Relaxed structures from a DFT study of atomic O adsorbed on a free monolayer of h-BN

They can include metastable forms and reference structures, such as a clean host or a free molecule. Learned potentials proposed many of the starting structures, and made any amorphous part.

A slab (B25N25O), relaxed in r2SCAN+rVV10 with the first atom held:
51
Lattice="12.5026 0 0 -6.2513 10.8276 0 0 0 17" pbc="T T F"
B 0 1.444 5.028
N 3.74 0.707 4.819
N 6.241 0.708 4.802
B 4.986 1.43 4.803
B 7.483 1.425 4.846
N 2.494 2.872 4.849
N 4.986 2.873 4.801
B 3.735 3.596 4.82
B 6.224 3.6 4.833
N 3.741 5.039 4.827
B 4.987 5.762 4.843
N -0.01 7.208 4.84
N 2.49 7.205 4.827
B 1.238 7.922 4.817
B 3.739 7.923 4.846
N -1.261 9.37 4.813
N 1.237 9.366 4.801
B -2.512 10.091 4.831
B -0.012 10.088 4.801
B 2.486 10.075 4.838
N 1.24 0.708 4.919
N 8.736 0.695 4.869
B 2.489 1.431 4.863
N 7.477 2.875 4.864
B 1.243 3.593 4.941
N 1.244 5.041 4.913
N 6.239 5.04 4.86
B -0.011 5.765 4.933
B 2.487 5.759 4.85
B 7.488 5.765 4.919
N -2.511 7.205 4.901
N 4.99 7.205 4.857
N 7.49 7.205 4.895
B -3.759 7.926 4.886
B -1.26 7.925 4.851
B 6.24 7.926 4.881
N -3.762 9.37 4.861
N 3.741 9.368 4.867
N 6.241 9.369 4.904
B -5.011 10.094 4.896
B 4.993 10.087 4.932
N 11.241 0.704 5.029
B 9.982 1.368 5.031
B 8.683 3.618 5.022
N 8.737 5.04 5.011
B -2.494 5.763 5.008
N 0.017 2.872 5.08
N -1.249 5.064 5.067
N 9.929 2.838 5.193
B -1.209 3.627 5.396
O 10.509 3.18 6.537

A slab (B25N25O), relaxed in r2SCAN+rVV10 with the first atom held:
51
Lattice="12.5026 0 0 -6.2513 10.8276 0 0 0 17" pbc="T T F"
B 0 1.444 5.028
N 1.249 0.735 4.994
N 3.747 0.74 5.005
N 6.247 0.739 5.047
B 2.498 1.457 4.994
B 4.997 1.461 5.019
N 2.496 2.905 4.993
N 4.996 2.904 5.006
B 1.254 3.622 5.035
B 3.751 3.627 4.993
B 6.248 3.628 5.043
N 3.751 5.07 4.99
N 6.243 5.069 5.03
B 2.513 5.797 5.02
B 5.002 5.793 5.006
N 2.498 7.237 5.046
N 4.996 7.236 5.015
B 3.75 7.959 5.031
B 6.25 7.956 5.037
N -3.756 9.405 5.028
N 3.746 9.401 5.045
N 6.247 9.402 5.017
B -5.004 10.118 5.008
B -2.506 10.122 5.039
B 4.998 10.119 5.035
N 8.747 0.738 5.085
N 11.248 0.737 5.055
B 7.496 1.463 5.076
B 9.996 1.456 5.112
N 0.002 2.892 5.056
N 7.497 2.905 5.093
N 1.26 5.072 5.05
B 7.494 5.79 5.118
N 7.493 7.238 5.095
B -3.755 7.962 5.116
B 1.249 7.962 5.104
N -1.255 9.402 5.086
N 1.247 9.402 5.08
B -0.006 10.123 5.072
B 2.497 10.123 5.067
N 9.999 2.901 5.202
B -1.245 3.565 5.209
B 8.737 3.641 5.196
N 8.72 5.068 5.249
B 0.054 5.815 5.204
N 0 7.237 5.193
N -2.517 7.26 5.245
B -1.272 7.959 5.189
N -1.194 5.036 5.37
B -2.557 5.823 5.57
O -1.777 5.375 6.715
